Relaxed structures from a DFT study of these cases:
- Al in place of one Pt atom in the top plane of the Pt(111) surface
- Al in place of one Pt atom 2.3 Å below the Pt(111) surface
- Al in place of one Pt atom 4.6 Å below the Pt(111) surface

They can include metastable forms, forms that only their symmetry keeps from distorting, and reference structures, such as a clean host or a free molecule. Many lattices were held, and may come from another functional. Learned potentials proposed many of the starting structures, and made any amorphous part.

A slab (1 Al and 41 Pt atoms), relaxed in rev-vdW-DF2 with the first 14 atoms held:
42
Lattice="7.3901 0 0 -3.695 6.4 0 0 0 24.9" pbc="T T F"
Pt 4.223 0.61 5.5
Pt -0.528 1.524 5.5
Pt 2.111 2.438 5.5
Pt 4.751 3.352 5.5
Pt 0 4.267 5.5
Pt 2.639 5.181 5.5
Pt -2.112 6.095 5.5
Pt 5.807 0.305 7.781
Pt 1.056 1.219 7.781
Pt 3.695 2.133 7.781
Pt -1.056 3.048 7.781
Pt 1.584 3.962 7.781
Pt 4.223 4.876 7.781
Pt -0.528 5.79 7.781
Pt 7.383 0.001 10.045
Pt 2.643 0.907 10.045
Pt 0.533 2.749 10.045
Pt 5.276 1.829 10.06
Pt 3.17 3.66 10.06
Pt -1.582 4.568 10.06
Pt 1.056 5.486 10.064
Pt 4.224 0.607 12.344
Pt -0.525 1.527 12.31
Pt 2.114 2.436 12.31
Pt 4.752 3.353 12.337
Pt 0.005 4.269 12.344
Pt 2.637 5.183 12.343
Pt -2.113 6.096 12.31
Pt 5.804 0.293 14.638
Pt 1.058 1.219 14.588
Pt 3.69 2.142 14.605
Pt -1.057 3.036 14.605
Pt 1.579 3.972 14.639
Pt 4.238 4.879 14.605
Pt -0.513 5.792 14.638
Al 1.059 5.486 16.789
Pt 2.674 0.923 16.902
Pt 5.288 1.8 16.907
Pt 0.506 2.764 16.902
Pt 3.143 3.665 16.907
Pt -1.56 4.591 16.907
Pt 3.692 6.368 16.902

A slab (1 Al and 41 Pt atoms), relaxed in rev-vdW-DF2 with the first 14 atoms held:
42
Lattice="7.3901 0 0 -3.695 6.4 0 0 0 24.9" pbc="T T F"
Pt 4.223 0.61 5.5
Pt -0.528 1.524 5.5
Pt 2.111 2.438 5.5
Pt 4.751 3.352 5.5
Pt 0 4.267 5.5
Pt 2.639 5.181 5.5
Pt -2.112 6.095 5.5
Pt 5.807 0.305 7.781
Pt 1.056 1.219 7.781
Pt 3.695 2.133 7.781
Pt -1.056 3.048 7.781
Pt 1.584 3.962 7.781
Pt 4.223 4.876 7.781
Pt -0.528 5.79 7.781
Pt 2.642 0.91 10.047
Pt 5.274 1.826 10.047
Pt 0.527 2.74 10.047
Pt 1.056 5.487 10.047
Pt 3.166 3.66 10.073
Pt -1.588 4.568 10.072
Pt -3.692 6.396 10.073
Pt 4.22 0.606 12.328
Pt -0.543 1.542 12.314
Pt 2.095 2.414 12.312
Pt 0.021 4.263 12.313
Pt 4.723 3.374 12.364
Pt 2.67 5.187 12.366
Pt -2.123 6.059 12.364
Pt 5.842 0.318 14.582
Pt 1.066 1.167 14.569
Pt 3.653 2.157 14.58
Pt -1.113 3.055 14.57
Pt 1.611 3.996 14.569
Pt -0.54 5.742 14.581
Al 4.217 4.873 14.696
Pt 0.52 2.738 16.811
Pt 2.637 0.907 16.87
Pt 5.265 1.821 16.871
Pt 3.17 3.678 16.858
Pt -1.618 4.564 16.858
Pt 1.048 5.488 16.871
Pt 3.703 6.375 16.859

A slab (1 Al and 41 Pt atoms), relaxed in rev-vdW-DF2 with the first 14 atoms held:
42
Lattice="7.3901 0 0 -3.695 6.4 0 0 0 24.9" pbc="T T F"
Pt 4.223 0.61 5.5
Pt -0.528 1.524 5.5
Pt 2.111 2.438 5.5
Pt 4.751 3.352 5.5
Pt 0 4.267 5.5
Pt 2.639 5.181 5.5
Pt -2.112 6.095 5.5
Pt 5.807 0.305 7.781
Pt 1.056 1.219 7.781
Pt 3.695 2.133 7.781
Pt -1.056 3.048 7.781
Pt 1.584 3.962 7.781
Pt 4.223 4.876 7.781
Pt -0.528 5.79 7.781
Pt -0.009 0.015 10.046
Pt 2.632 0.9 10.046
Pt 0.545 2.744 10.046
Pt 5.263 1.855 10.081
Pt 3.198 3.658 10.079
Pt -1.598 4.545 10.081
Pt 1.056 5.486 10.067
Pt 4.212 0.645 12.306
Pt -0.562 1.525 12.3
Pt 2.131 2.468 12.299
Al 4.753 3.353 12.332
Pt -0.023 4.239 12.307
Pt 2.677 5.174 12.305
Pt -2.094 6.066 12.299
Pt 3.702 2.153 14.522
Pt -1.072 3.042 14.523
Pt 4.239 4.862 14.521
Pt 5.82 0.285 14.567
Pt 1.058 1.22 14.554
Pt 1.563 3.963 14.566
Pt -0.515 5.811 14.566
Pt 5.279 1.834 16.832
Pt 3.176 3.658 16.832
Pt -1.584 4.568 16.832
Pt -0.002 0.018 16.878
Pt 2.63 0.903 16.878
Pt 0.548 2.74 16.879
Pt 1.058 5.486 16.871
